Relaxed point defects in Ca2GaSbO6 (P21/c)

Each is one defect in a periodic cell, named by the atoms that it adds and removes. Nearby atoms may have rearranged, and its site needn't be the most stable one. Unless it was free, the lattice is the bulk crystal's, which may come from another functional.

O in place of one Ca atom (Ca15Ga8O49Sb8, charge +1, atomic moments summing to 0.9 μB), loosely relaxed in r2SCAN:
80
Lattice="-10.8058 0 -0.0005 -5.3793 5.5106 7.6871 5.3793 5.5106 -7.6871" pbc="T T T"
Ca -2.659 5.22 -5.799
Ca 2.776 5.294 -5.818
O -4.97 5.658 -5.789
O 0.488 5.571 -5.662
O -6.529 3.912 -4.18
O -6.989 6.679 -4.249
O -1.676 6.671 -4.223
O -1.049 3.907 -4.115
Sb -5.45 5.537 -3.882
Sb -0.077 5.611 -3.774
Ga -8.124 8.191 -3.789
O -3.836 4.391 -3.569
O 0.981 7.229 -3.568
O -4.329 7.149 -3.537
O 1.595 4.371 -3.12
O -7.519 2.438 -1.943
O -2.37 2.645 -1.931
Ca -0.087 2.905 -1.933
Ca -5.271 2.972 -1.935
O -8.616 4.99 -1.932
O -5.651 5.347 -1.916
O -0.596 5.438 -1.9
Ca -2.871 5.829 -1.922
O -2.273 8.153 -1.899
O -7.641 8.297 -1.941
Ca -5.346 8.549 -1.923
Ca 0.037 8.56 -1.9
O -9.203 4.369 -0.745
O -9.657 1.647 -0.371
O -4.286 1.619 -0.269
O -3.804 4.393 -0.291
O -9.794 7.219 -0.256
O -4.31 7.167 -0.306
O -9.207 9.882 -0.308
O -3.799 9.906 -0.311
Sb -8.013 2.681 -0.061
Sb -8.109 8.211 -0.061
Sb -2.698 2.772 0.012
Ga -5.433 5.535 0.028
Ga -0.079 5.626 -0.043
Sb -2.717 8.29 0.041
Ga -5.386 11 0.02
O -1.561 1.177 0.287
O -6.512 3.899 0.302
O -1.07 3.9 0.284
O -6.528 9.409 0.315
O -6.936 1.114 0.405
O -6.973 6.673 0.381
O -1.65 6.679 0.412
O -1.127 9.429 0.353
O -8.587 2.993 1.798
O -10.285 5.584 1.843
Ca -10.855 2.53 1.907
Ca -5.418 2.509 1.928
O -3.11 2.877 1.931
O -4.951 5.66 1.928
Ca -10.812 8.023 1.899
Ca -5.472 8.042 1.907
O -8.493 8.388 1.912
Ca -2.65 5.219 1.957
Ca -7.979 5.273 1.958
O -3.182 8.486 1.993
O -12.328 6.629 3.422
O -11.891 3.908 3.492
O -6.502 3.925 3.488
O -6.946 6.681 3.545
Ga -8.093 2.778 3.825
Sb -10.758 5.488 3.788
Sb -5.367 5.527 3.849
Ga -8.085 8.263 3.817
Ga -13.398 8.168 3.858
O -9.163 4.378 4.143
O -9.673 7.117 4.106
O -3.797 4.383 4.151
O -4.249 7.145 4.189
O -11.154 5.403 5.735
O -5.839 5.413 5.767
Ca -13.465 5.619 5.752
Ca -8.16 5.76 5.759
Ga -16.158 5.52 7.672

O in place of one Ga atom (Ca16Ga7O49Sb8, charge +1, atomic moments summing to 1.8 μB), loosely relaxed in r2SCAN:
80
Lattice="-10.8058 0 -0.0005 -5.3793 5.5106 7.6871 5.3793 5.5106 -7.6871" pbc="T T T"
Ca 2.837 5.192 -5.823
Ca -2.681 5.293 -5.759
O 0.455 5.587 -5.789
O -4.953 5.618 -5.662
O -6.54 3.9 -4.177
O -1.158 3.903 -4.2
O -7.021 6.636 -4.161
O -1.57 6.665 -4.194
Sb -0.005 5.488 -3.88
Ga -2.723 2.762 -3.807
Ga 2.686 2.763 -3.839
Sb -5.435 5.499 -3.784
Ga -2.737 8.265 -3.843
O 1.537 4.321 -3.501
O -4.287 7.088 -3.488
O 1.123 7.097 -3.549
O -3.85 4.349 -3.447
Ca -8.2 5.736 -2.008
Ca -0.029 8.338 -1.997
Ca -5.351 8.541 -1.967
O -2.256 2.631 -1.918
O -7.598 2.714 -1.922
Ca -5.324 3.007 -1.941
Ca 0.038 3.045 -1.893
O -5.919 5.374 -1.889
O -0.422 5.433 -1.942
Ca -2.729 5.752 -1.94
O -7.666 8.11 -1.878
O -2.306 8.118 -1.934
O -9.368 9.962 -0.663
O -3.82 4.387 -0.389
O -4.36 7.13 -0.363
O -4.318 1.628 -0.328
O -9.663 1.813 -0.339
O -9.147 4.489 -0.296
O -9.728 7.184 -0.323
O -3.89 9.825 -0.34
Ga -5.417 0.01 -0.01
Sb -8.07 2.832 0.008
Sb -2.736 2.808 -0.002
Ga -10.806 5.5 0.018
Ga -5.389 5.495 0.006
Sb -8.072 8.137 0.034
Sb -2.757 8.205 0.01
O -7.001 1.161 0.326
O -1.747 1.176 0.34
O -1.1 3.893 0.311
O -1.645 6.578 0.287
O -6.667 9.458 0.329
O -6.476 3.911 0.418
O -1.229 9.289 0.411
O -6.968 6.622 0.456
Ca -10.86 2.35 1.758
Ca -5.454 2.445 1.928
O -3.192 2.964 1.922
Ca -2.55 5.245 1.938
O -10.352 5.685 1.922
O -4.844 5.695 1.895
Ca -10.895 8.024 1.922
Ca -5.463 8.061 1.904
O -8.609 8.445 1.896
O -8.536 2.901 1.954
Ca -8.063 5.234 2.006
O -3.2 8.316 1.956
O -11.847 3.86 3.487
O -12.376 6.642 3.544
O -6.421 3.901 3.572
O -6.922 6.603 3.595
Ga -13.47 2.754 3.812
Sb -10.774 5.499 3.836
Sb -5.293 5.497 3.758
O -9.165 4.395 4.193
O -3.74 4.392 4.204
O -9.659 7.108 4.181
O -4.279 7.086 4.295
Ca -13.471 5.906 5.73
O -11.232 5.377 5.758
O -5.824 5.193 5.876
Ca -8.149 5.762 5.853
O -5.124 5.198 7.131

O in place of one Ga atom (Ca16Ga7O49Sb8, charge -1), loosely relaxed in r2SCAN:
80
Lattice="-10.8058 0 -0.0005 -5.3793 5.5106 7.6871 5.3793 5.5106 -7.6871" pbc="T T T"
Ca -2.76 5.287 -5.811
Ca 2.86 5.274 -5.802
O 0.483 5.588 -5.793
O -4.965 5.578 -5.636
O -1.136 3.881 -4.208
O -1.576 6.644 -4.187
O -7.011 6.651 -4.158
O -6.533 3.898 -4.135
Sb -0.005 5.459 -3.888
Ga -8.099 2.759 -3.831
Ga -2.724 2.758 -3.828
Sb -5.4 5.525 -3.798
O 1.145 7.054 -3.579
O 1.542 4.307 -3.485
O -3.834 4.342 -3.424
O -4.257 7.1 -3.366
Ca 0.011 8.343 -2.12
Ca -5.333 3.036 -1.952
Ca -8.187 5.748 -2.008
O -7.595 2.686 -1.916
O -2.286 2.657 -1.927
Ca 0.012 2.954 -1.874
O -5.911 5.383 -1.892
O -0.427 5.412 -1.948
Ca -2.728 5.752 -1.935
O -7.64 8.075 -1.919
O -2.241 8.153 -1.922
Ca -5.365 8.548 -1.932
O 0.053 10.099 -0.584
O -3.821 4.41 -0.365
O -9.737 7.208 -0.353
O -3.841 9.86 -0.383
O -4.382 1.668 -0.344
O -9.618 1.76 -0.345
O -9.135 4.5 -0.291
O -4.343 7.144 -0.336
O -9.05 9.945 -0.251
Ga -5.428 0.013 -0.017
Sb -8.083 2.822 0.011
Sb -2.762 2.795 0.01
Ga -10.786 5.529 0.002
Ga -5.412 5.509 0.008
Sb -8.08 8.216 0.003
Sb -2.753 8.238 -0.018
O -1.755 1.221 0.333
O -1.119 3.927 0.302
O -1.623 6.644 0.295
O -6.52 9.395 0.328
O -6.99 1.169 0.367
O -6.495 3.918 0.414
O -6.984 6.646 0.419
O -1.209 9.407 0.437
Ca -10.862 2.245 1.639
Ca -5.476 2.426 1.897
O -3.231 3.001 1.941
Ca -2.56 5.26 1.903
O -10.352 5.724 1.922
O -4.863 5.678 1.916
Ca -5.451 8.024 1.916
O -8.547 8.37 1.93
O -3.147 8.403 1.915
O -8.576 2.906 1.953
Ca -8.077 5.254 1.973
Ca -10.84 8.083 1.959
O -11.853 3.871 3.442
O -6.45 3.863 3.497
O -12.389 6.648 3.499
O -6.948 6.618 3.549
Ga -13.449 2.765 3.812
Ga -8.137 2.756 3.837
Sb -10.799 5.501 3.841
Sb -5.342 5.48 3.796
O -9.176 4.413 4.205
O -9.692 7.111 4.196
O -4.266 7.096 4.213
O -3.795 4.342 4.282
O -11.31 5.366 5.752
O -5.856 5.457 5.751
Ca -13.622 5.884 5.835
Ca -8.126 5.815 5.855

O in place of one Ga atom (Ca16Ga7O49Sb8, charge -3), loosely relaxed in r2SCAN:
80
Lattice="-10.8058 0 -0.0005 -5.3793 5.5106 7.6871 5.3793 5.5106 -7.6871" pbc="T T T"
Ca 2.854 5.218 -5.838
Ca -2.768 5.283 -5.767
O 0.488 5.633 -5.756
O -4.983 5.602 -5.593
O -6.565 3.898 -4.182
O -1.148 3.922 -4.165
O -7.069 6.641 -4.169
O -1.626 6.636 -4.175
Sb -5.444 5.53 -3.771
Sb -0.014 5.515 -3.849
O 1.549 4.365 -3.484
O 1.052 7.154 -3.48
O -3.852 4.347 -3.42
O -4.305 7.118 -3.376
Ca -5.362 3.003 -1.956
Ca -8.239 5.773 -1.964
Ca -2.732 5.79 -1.957
O -2.292 8.167 -1.957
Ca -5.337 8.624 -1.955
O -2.287 2.575 -1.938
O -7.63 2.687 -1.92
Ca -0.002 2.929 -1.884
O -5.96 5.332 -1.89
O -0.446 5.357 -1.918
O -7.573 8.056 -1.933
Ca -0.019 8.646 -1.828
O -3.823 4.386 -0.408
O -9.608 7.125 -0.391
O -4.348 7.092 -0.417
O -3.916 9.863 -0.413
O -9.63 1.738 -0.336
O -4.404 1.673 -0.327
O -9.158 4.463 -0.27
O -8.654 9.991 -0.244
Sb -8.091 2.795 0.018
Sb -2.774 2.769 -0.007
Ga -10.805 5.535 0.005
Ga -5.404 5.481 0.004
Sb -7.962 8.179 0.002
Sb -2.817 8.23 -0.011
O -10.092 9.708 -0.014
O -1.752 1.211 0.341
O -1.134 3.904 0.3
O -1.654 6.624 0.26
O -6.343 9.283 0.322
O -1.399 9.411 0.285
O -6.98 1.173 0.427
O -6.493 3.883 0.396
O -6.967 6.567 0.415
Ca -10.89 2.246 1.658
Ca -10.796 8.317 1.748
Ca -5.476 2.438 1.926
O -3.228 2.979 1.921
Ca -2.557 5.241 1.925
O -4.849 5.655 1.888
O -10.394 5.778 1.906
O -8.49 8.397 1.906
O -3.253 8.365 1.92
O -8.621 2.896 1.954
Ca -8.129 5.245 1.964
Ca -5.489 8.004 2.01
O -11.839 3.88 3.434
O -6.527 3.903 3.403
O -6.973 6.673 3.405
O -12.467 6.627 3.53
Ga -13.483 2.771 3.828
Ga -8.139 2.779 3.839
Sb -5.387 5.499 3.768
Sb -10.825 5.562 3.836
Ga -2.701 8.279 3.818
Ga -8.123 8.237 3.855
O -9.751 7.176 4.149
O -4.31 7.171 4.134
O -3.756 4.377 4.161
O -9.193 4.47 4.198
O -5.745 5.436 5.609
O -11.379 5.418 5.746
Ca -13.752 5.918 5.734
Ca -7.897 5.654 6.002
Ga -10.822 5.512 7.668

O in place of one Ga atom (Ca16Ga7O49Sb8, charge -5), loosely relaxed in r2SCAN:
80
Lattice="-10.8058 0 -0.0005 -5.3793 5.5106 7.6871 5.3793 5.5106 -7.6871" pbc="T T T"
Ca -2.996 5.426 -6.185
Ca 3 5.181 -5.941
O 0.565 5.531 -5.723
O -5.148 5.593 -5.644
O -1.674 6.499 -4.252
O -6.541 3.835 -4.178
O -7.131 6.574 -4.168
O -1.092 3.779 -4.118
Ga -2.768 2.783 -3.859
Ga 2.64 8.214 -3.865
Sb -0.043 5.422 -3.833
Sb -5.457 5.492 -3.781
Ga -2.738 8.173 -3.838
O 1.522 4.266 -3.473
O -3.91 4.316 -3.397
O -4.321 7.066 -3.376
O 0.988 7.098 -3.431
Ca -8.259 5.779 -2.108
Ca -0.119 2.503 -2.023
O -7.686 2.638 -1.95
O -2.211 8.043 -1.961
O -2.369 2.666 -1.914
Ca -5.41 2.938 -1.896
O -6.008 5.34 -1.904
O -0.465 5.3 -1.913
Ca -2.72 5.664 -1.878
O -7.567 7.979 -1.922
Ca -5.342 8.518 -1.892
Ca 0.065 8.714 -1.68
O -3.972 4.325 -0.456
O -4.318 1.544 -0.387
O -4.296 7.055 -0.376
O -9.058 9.719 -0.397
O -3.812 9.811 -0.382
O -9.733 7.127 -0.279
O -9.291 1.284 -0.179
O -10.23 3.43 -0.232
O -8.489 4.899 -0.148
Sb -8.241 2.918 -0.047
Ga -10.645 5.271 -0.029
Ga -5.499 5.418 0.005
Sb -8.046 8.164 0.011
Sb -2.71 8.165 -0.021
Ga -5.405 10.969 0.04
Sb -2.849 2.79 0.053
O -6.849 1.133 0.343
O -1.71 1.264 0.281
O -1.61 6.59 0.348
O -6.43 9.321 0.328
O -1.187 9.289 0.28
O -6.39 3.718 0.356
O -1.519 4.076 0.559
O -6.84 6.729 0.561
Ca -10.911 2.326 1.605
Ca -10.876 7.966 1.817
Ca -5.597 2.311 1.926
O -10.296 5.598 1.929
O -4.922 5.595 1.904
O -3.164 8.334 1.915
O -8.585 8.424 1.939
O -8.572 2.858 1.965
O -3.385 2.889 1.974
Ca -8.003 5.229 2.025
Ca -2.655 5.286 2.011
Ca -5.428 7.999 1.959
O -6.51 3.835 3.447
O -11.869 3.805 3.475
O -12.326 6.623 3.498
O -6.934 6.666 3.509
Sb -10.78 5.437 3.836
Sb -5.379 5.415 3.79
Ga -2.689 8.249 3.836
O -4.191 7.006 4.083
O -9.167 4.344 4.241
O -3.764 4.325 4.23
O -9.676 7.054 4.195
O -5.824 5.466 5.643
O -11.275 5.311 5.74
Ca -13.58 5.764 5.853
Ca -8.074 5.777 5.866

O in place of one Ga atom (Ca16Ga7O49Sb8, charge +2, atomic moments summing to 2.6 μB), loosely relaxed in r2SCAN:
80
Lattice="-10.8058 0 -0.0005 -5.3793 5.5106 7.6871 5.3793 5.5106 -7.6871" pbc="T T T"
Ca 2.761 5.158 -5.792
O 0.417 5.603 -5.784
Ca -2.592 5.276 -5.739
O -4.855 5.724 -5.637
O -6.538 3.896 -4.239
O -1.159 3.909 -4.167
O -7.029 6.607 -4.153
O -1.564 6.673 -4.177
Sb 0.002 5.503 -3.864
Ga -2.731 2.754 -3.813
Sb -5.469 5.463 -3.757
Ga -8.088 8.245 -3.831
O -4.305 7.057 -3.611
O 1.553 4.34 -3.519
O 1.117 7.117 -3.533
O -3.872 4.332 -3.426
Ca -8.226 5.749 -1.973
Ca -5.334 8.538 -1.967
O -2.229 2.566 -1.912
O -7.616 2.705 -1.932
Ca -5.348 2.971 -1.931
Ca 0.052 3.062 -1.922
O -5.946 5.357 -1.876
O -0.417 5.444 -1.934
Ca -2.731 5.753 -1.945
O -7.647 8.111 -1.87
O -2.362 8.11 -1.943
Ca -0.072 8.343 -1.941
O -9.366 9.964 -0.708
O -3.828 4.392 -0.386
O -4.362 7.125 -0.377
O -4.317 1.639 -0.341
O -9.705 1.859 -0.32
O -9.165 4.465 -0.297
O -9.711 7.173 -0.316
O -3.871 9.845 -0.316
Ga -5.411 0.021 -0.015
Sb -8.062 2.825 0.005
Sb -2.752 2.82 -0.039
Ga -10.812 5.491 0.012
Ga -5.402 5.501 0.014
Sb -8.06 8.145 0.042
Sb -2.769 8.209 0.018
O -7.024 1.146 0.3
O -1.13 3.903 0.297
O -1.634 6.597 0.287
O -6.642 9.455 0.338
O -6.473 3.9 0.408
O -1.22 9.29 0.376
O -1.721 1.225 0.493
O -6.977 6.618 0.468
Ca -10.847 2.458 1.8
Ca -5.455 2.461 1.935
O -8.513 2.906 1.944
O -3.132 2.875 1.912
Ca -2.556 5.252 1.935
O -10.36 5.644 1.914
O -4.85 5.673 1.897
Ca -10.903 7.988 1.891
Ca -5.476 8.047 1.923
O -8.618 8.473 1.893
Ca -8.057 5.231 2.004
O -3.224 8.309 1.956
O -11.859 3.858 3.507
O -12.366 6.641 3.535
O -6.43 3.903 3.593
O -6.925 6.61 3.582
Ga -8.093 2.76 3.827
Sb -10.773 5.493 3.83
Sb -5.3 5.496 3.766
Ga -2.697 8.263 3.837
O -9.18 4.37 4.178
O -3.728 4.387 4.152
O -9.654 7.098 4.166
O -4.271 7.078 4.294
Ca -13.444 5.883 5.698
O -11.205 5.38 5.753
Ca -8.183 5.731 5.819
O -5.82 5.228 5.896
O -5.035 5.3 7.092

O in place of one Ga atom (Ca16Ga7O49Sb8, charge -2, atomic moments summing to 0.9 μB), loosely relaxed in r2SCAN:
80
Lattice="-10.8058 0 -0.0005 -5.3793 5.5106 7.6871 5.3793 5.5106 -7.6871" pbc="T T T"
Ca 2.844 5.221 -5.858
Ca -2.674 5.269 -5.753
O 0.474 5.635 -5.764
O -4.878 5.686 -5.599
O -6.541 3.92 -4.233
O -1.145 3.923 -4.177
O -7.047 6.634 -4.175
O -1.612 6.637 -4.183
Ga 2.688 2.784 -3.878
Sb -5.419 5.527 -3.784
Sb -0.005 5.517 -3.849
O 1.557 4.366 -3.497
O 1.064 7.153 -3.467
O -3.849 4.335 -3.427
O -4.291 7.109 -3.362
Ca -5.339 3.003 -1.956
Ca -8.218 5.76 -1.988
Ca -2.727 5.763 -1.952
Ca -5.346 8.602 -1.962
O -2.29 2.587 -1.939
O -7.613 2.717 -1.942
Ca -0.007 2.933 -1.903
O -5.95 5.333 -1.901
O -0.438 5.362 -1.923
O -7.601 8.064 -1.905
O -2.276 8.141 -1.95
Ca -0.025 8.645 -1.859
O -9.624 1.76 -0.369
O -3.824 4.379 -0.399
O -4.377 7.107 -0.392
O -3.923 9.847 -0.408
O -8.881 9.927 -0.375
O -4.392 1.655 -0.339
O -9.146 4.499 -0.277
O -9.71 7.23 -0.331
Sb -8.09 2.812 0.002
Sb -2.769 2.763 -0.005
Ga -5.401 5.473 0
Ga -0.01 5.519 0.001
Sb -7.986 8.144 0.025
Sb -2.817 8.214 -0.016
O -10.13 9.988 0.246
O -1.736 1.206 0.333
O -1.136 3.902 0.295
O -1.668 6.602 0.278
O -1.36 9.362 0.291
O -7.002 1.157 0.378
O -6.486 3.879 0.386
O -6.985 6.554 0.416
O -6.463 9.346 0.354
Ca -10.877 2.292 1.655
Ca -10.859 8.139 1.807
Ca -5.48 2.444 1.918
O -8.599 2.902 1.943
O -3.227 2.96 1.922
Ca -2.577 5.227 1.934
O -10.379 5.733 1.906
O -4.866 5.652 1.894
O -8.534 8.409 1.903
O -3.242 8.37 1.917
Ca -8.109 5.223 1.987
Ca -5.475 8.005 1.992
O -11.841 3.868 3.445
O -6.511 3.892 3.424
O -6.962 6.675 3.422
O -12.421 6.653 3.496
Ga -8.133 2.762 3.836
Ga -2.676 2.764 3.822
Sb -10.812 5.535 3.837
Sb -5.376 5.494 3.783
Ga -8.119 8.237 3.853
O -4.293 7.16 4.136
O -9.188 4.444 4.207
O -3.736 4.385 4.166
O -9.731 7.148 4.15
O -5.743 5.397 5.633
O -11.374 5.403 5.741
Ca -13.701 5.956 5.709
Ca -7.927 5.677 5.963
Ga -10.818 5.521 7.658

O in place of one Ga atom (Ca16Ga7O49Sb8, charge -4, atomic moments summing to 0.9 μB), loosely relaxed in r2SCAN:
80
Lattice="-10.8058 0 -0.0005 -5.3793 5.5106 7.6871 5.3793 5.5106 -7.6871" pbc="T T T"
Ca -3.03 5.366 -6.097
Ca 3.027 5.209 -5.97
O 0.565 5.524 -5.719
O -5.188 5.634 -5.656
O -6.566 3.846 -4.169
O -1.116 3.78 -4.159
O -1.688 6.499 -4.249
O -7.177 6.553 -4.133
Ga 2.64 8.204 -3.86
Sb -0.065 5.403 -3.831
Sb -5.493 5.512 -3.79
Ga -2.734 8.188 -3.836
O -3.922 4.323 -3.469
O 1.481 4.24 -3.391
O -4.338 7.083 -3.405
O 0.964 7.092 -3.439
Ca -8.29 5.779 -2.075
Ca -2.801 5.719 -1.971
O -2.228 8.06 -1.953
O -7.605 2.565 -1.942
O -2.363 2.645 -1.941
Ca -0.059 2.598 -1.892
Ca -5.344 2.97 -1.943
O -5.987 5.345 -1.896
O -0.575 5.312 -1.934
O -7.593 7.99 -1.919
Ca -5.36 8.518 -1.905
Ca 0.06 8.702 -1.68
O -3.876 4.369 -0.453
O -4.319 1.515 -0.414
O -4.315 7.072 -0.375
O -9.084 9.711 -0.358
O -3.811 9.825 -0.396
O -9.695 7.025 -0.321
O -9.386 1.443 -0.219
O -9.992 3.827 -0.224
O -8.207 4.731 -0.144
Sb -8.002 2.782 -0.005
Sb -2.851 2.763 0.021
Ga -5.458 5.405 0.018
Ga -0.121 5.441 -0.022
Sb -8.049 8.155 0.012
Sb -2.738 8.18 -0.013
Ga -5.398 10.952 0.04
O -1.664 1.282 0.248
O -6.185 3.613 0.33
O -1.179 9.245 0.293
O -6.433 9.306 0.328
O -6.896 1.084 0.394
O -1.662 6.568 0.359
O -1.424 3.983 0.495
O -6.874 6.679 0.544
Ca -10.825 2.399 1.566
O -3.348 2.873 1.949
O -10.372 5.62 1.93
O -4.901 5.611 1.915
Ca -10.887 7.99 1.889
O -8.596 8.388 1.931
O -3.183 8.362 1.921
Ca -5.54 2.299 2.024
O -8.509 2.846 1.951
Ca -2.649 5.201 1.997
Ca -5.439 7.981 1.957
Ca -8.106 5.249 2.07
O -11.886 3.794 3.46
O -6.527 3.855 3.452
O -12.383 6.61 3.482
O -6.963 6.644 3.501
Sb -10.83 5.444 3.845
Sb -5.391 5.436 3.799
Ga -8.131 8.274 3.824
Ga -2.71 8.242 3.851
O -4.235 7.038 4.135
O -3.776 4.316 4.203
O -9.197 4.353 4.212
O -9.704 7.056 4.168
O -11.324 5.302 5.748
O -5.805 5.449 5.657
Ca -13.656 5.738 5.845
Ca -8.055 5.764 5.834

O in place of one Sb atom (Ca16Ga8O49Sb7, charge +1, atomic moments summing to 1.7 μB), loosely relaxed in r2SCAN:
80
Lattice="-10.8058 0 -0.0005 -5.3793 5.5106 7.6871 5.3793 5.5106 -7.6871" pbc="T T T"
O -4.964 5.655 -5.948
O 0.521 5.655 -5.766
Ca 2.902 5.137 -5.677
Ca -2.73 5.223 -5.679
O -6.538 3.715 -4.261
O -1.108 3.924 -4.198
O -1.617 6.671 -4.189
O -6.998 6.608 -4.102
Sb 0.006 5.522 -3.864
O -3.707 4.255 -3.548
O 1.577 4.364 -3.511
O -5.642 6.01 -3.482
O 1.123 7.134 -3.493
O -4.692 7.026 -3.433
Ca -5.359 3.147 -2.156
O -5.928 5.558 -2.159
Ca -2.81 5.751 -1.998
O -2.303 8.08 -1.986
O -7.641 2.63 -1.876
O -2.237 2.624 -1.933
Ca 0.062 3.047 -1.881
O -0.462 5.399 -1.94
Ca -8.233 5.757 -1.928
O -7.621 8.107 -1.924
Ca 0.044 8.479 -1.879
Ca -5.355 8.594 -1.821
O -4.347 1.671 -0.374
O -3.847 4.38 -0.385
O -4.291 7.089 -0.387
O -9.223 9.831 -0.407
O -9.696 1.599 -0.274
O -9.222 4.348 -0.321
O -9.653 7.082 -0.342
O -3.814 9.848 -0.348
Ga -5.392 0.023 0.027
Sb -2.728 2.745 -0.015
Sb -8.086 2.759 0.03
Ga -0.02 5.495 -0.009
Sb -2.716 8.234 -0.02
Sb -8.087 8.261 -0.017
Ga -5.331 5.528 0.172
O -1.655 1.114 0.318
O -1.128 3.869 0.325
O -6.51 3.962 0.311
O -6.937 6.648 0.319
O -1.597 6.637 0.299
O -1.118 9.35 0.283
O -6.513 9.419 0.332
O -7.003 1.148 0.414
Ca -5.406 2.474 1.847
Ca -10.901 2.425 1.935
O -3.118 2.884 1.942
Ca -2.54 5.239 1.92
Ca -8.096 5.322 1.871
O -10.392 5.619 1.921
Ca -10.83 8.012 1.914
Ca -5.45 8.062 1.924
O -8.522 8.34 1.893
O -3.175 8.341 1.895
O -8.575 2.899 1.963
O -4.814 5.7 1.978
O -6.393 3.93 3.415
O -11.885 3.853 3.521
O -6.941 6.639 3.457
O -12.421 6.554 3.568
Ga -7.905 2.896 3.802
Ga -13.489 8.227 3.848
Ga -8.045 8.187 3.814
Ga -13.534 2.855 3.905
Sb -10.795 5.477 3.85
Sb -5.349 5.544 3.864
O -9.199 4.301 4.198
O -3.786 4.409 4.249
O -9.649 7.045 4.169
O -4.28 7.146 4.264
O -5.914 5.343 5.739
O -11.218 5.372 5.782
Ca -13.499 5.792 5.806
Ca -8.212 5.783 5.791
Ga -5.425 5.473 7.589

O in place of one Sb atom (Ca16Ga8O49Sb7, charge -1, atomic moments summing to 1.7 μB), loosely relaxed in r2SCAN:
80
Lattice="-10.8058 0 -0.0005 -5.3793 5.5106 7.6871 5.3793 5.5106 -7.6871" pbc="T T T"
Ga -0.033 5.51 -7.679
Ca 2.756 5.261 -5.681
O -4.995 5.464 -5.735
O 0.454 5.646 -5.746
Ca -2.688 5.232 -5.641
O -6.347 4.021 -4.392
O -5.41 5.09 -4.397
O -1.022 3.838 -4.188
O -1.591 6.644 -4.192
O -7.189 6.761 -4.151
Sb -0.022 5.5 -3.813
O -4.245 7.281 -3.554
O -3.587 4.265 -3.465
O 1.623 4.372 -3.488
O 1.021 7.132 -3.465
Ca -7.977 5.781 -2.056
Ca -3.027 5.886 -2.066
O -7.598 2.633 -1.965
Ca -5.259 3.23 -2.044
Ca -5.397 8.397 -1.997
O -2.193 2.499 -1.886
Ca 0.027 3.046 -1.857
O -0.576 5.355 -1.916
O -7.701 8.179 -1.888
O -2.235 8.188 -1.888
Ca 0.037 8.49 -1.887
O -5.776 5.46 -1.791
O -9.697 1.558 -0.354
O -4.312 1.649 -0.357
O -9.2 4.375 -0.43
O -3.738 4.389 -0.337
O -9.725 7.128 -0.301
O -4.301 7.191 -0.272
O -9.278 9.872 -0.338
O -3.807 9.897 -0.285
Sb -2.687 2.747 0.019
Sb -8.118 2.758 -0.029
Ga -0.022 5.483 -0.028
Sb -8.131 8.269 0.018
Sb -2.701 8.286 0.023
Ga -5.384 5.523 0.054
O -7.031 1.132 0.337
O -6.521 3.902 0.333
O -1.591 1.12 0.428
O -1.065 3.831 0.389
O -6.998 6.691 0.401
O -1.59 6.684 0.384
O -6.57 9.445 0.372
O -1.119 9.407 0.363
Ca -10.834 7.941 1.843
Ca -5.501 2.445 1.886
O -8.582 2.896 1.865
O -3.227 2.924 1.92
Ca -8.1 5.238 1.896
Ca -2.583 5.231 1.894
O -10.379 5.647 1.911
O -4.879 5.673 1.944
Ca -5.468 8.017 1.854
O -8.572 8.4 1.925
O -3.149 8.422 1.981
Ca -10.872 2.316 2.186
O -6.506 3.885 3.432
O -6.99 6.624 3.444
O -11.942 3.956 3.514
O -12.402 6.701 3.494
Ga -8.102 2.794 3.841
Sb -10.804 5.531 3.845
Sb -5.429 5.484 3.836
Ga -8.034 8.202 3.848
Ga -2.774 2.797 3.854
Ga -2.848 8.156 3.877
O -9.163 4.478 4.114
O -3.838 4.384 4.236
O -9.727 7.147 4.174
O -4.354 7.081 4.294
O -5.963 5.32 5.732
O -11.226 5.321 5.77
Ca -13.513 5.712 5.825
Ca -8.247 5.755 5.787
Ga -5.461 5.496 7.579

O in place of one Sb atom (Ca16Ga8O49Sb7, charge -3), loosely relaxed in r2SCAN:
80
Lattice="-10.8058 0 -0.0005 -5.3793 5.5106 7.6871 5.3793 5.5106 -7.6871" pbc="T T T"
Ga -0.016 5.526 -7.663
O -5.134 5.484 -5.911
O 0.546 5.661 -5.788
Ca 3.115 5.149 -5.551
Ca -2.963 5.208 -5.6
O -0.976 3.822 -4.225
O -1.69 6.587 -4.198
O -7.258 6.773 -4.168
O -6.624 3.755 -4.054
Sb -0.012 5.497 -3.896
O -3.583 4.188 -3.56
O 1.568 4.377 -3.501
O 0.912 7.195 -3.531
O -4.502 7.337 -3.464
O -4.847 5.916 -2.994
Ca -5.324 3.27 -2.236
Ca -8.075 5.82 -2.166
O -0.463 5.345 -1.953
Ca -2.726 5.696 -2.014
O -2.229 8.097 -1.966
O -2.129 2.511 -1.901
O -7.616 2.585 -1.866
Ca 0.112 3.062 -1.905
O -5.813 5.812 -1.906
O -7.707 8.179 -1.928
Ca 0.063 8.519 -1.854
Ca -5.45 8.558 -1.822
O -3.829 4.371 -0.478
O -9.68 1.593 -0.422
O -4.356 1.662 -0.421
O -9.179 4.377 -0.353
O -9.663 7.08 -0.393
O -9.219 9.837 -0.397
O -3.838 9.825 -0.413
O -4.282 7.139 -0.332
Sb -8.113 2.733 0.012
Sb -2.732 2.742 -0.027
Ga -10.795 5.509 -0.009
Sb -8.104 8.248 -0.022
Sb -2.698 8.242 -0.023
Ga -5.34 5.514 0.058
O -6.528 3.935 0.347
O -6.955 6.646 0.333
O -1.628 6.594 0.256
O -1.106 9.312 0.259
O -6.49 9.379 0.297
O -7.031 1.112 0.436
O -1.702 1.107 0.352
O -1.115 3.857 0.352
O -3.287 3.041 1.846
Ca -5.491 2.444 1.871
O -8.638 2.854 1.934
Ca -8.101 5.262 1.865
Ca -2.55 5.258 1.89
O -10.373 5.747 1.907
O -4.857 5.665 1.932
Ca -5.431 8.008 1.859
O -8.489 8.326 1.879
O -3.161 8.343 1.892
Ca -11.001 2.169 2.138
Ca -10.772 8.285 2.076
O -6.501 3.909 3.406
O -6.967 6.611 3.435
O -11.915 3.918 3.461
O -12.462 6.541 3.567
Ga -8.055 2.786 3.842
Ga -2.788 2.779 3.777
Sb -10.809 5.499 3.828
Sb -5.389 5.501 3.836
Ga -13.494 8.217 3.852
Ga -7.975 8.208 3.86
O -9.183 4.379 4.144
O -3.83 4.369 4.221
O -9.688 7.073 4.185
O -4.3 7.109 4.223
O -5.914 5.338 5.739
O -11.243 5.344 5.767
Ca -13.517 5.755 5.772
Ca -8.217 5.766 5.796
Ga -5.394 5.517 7.653
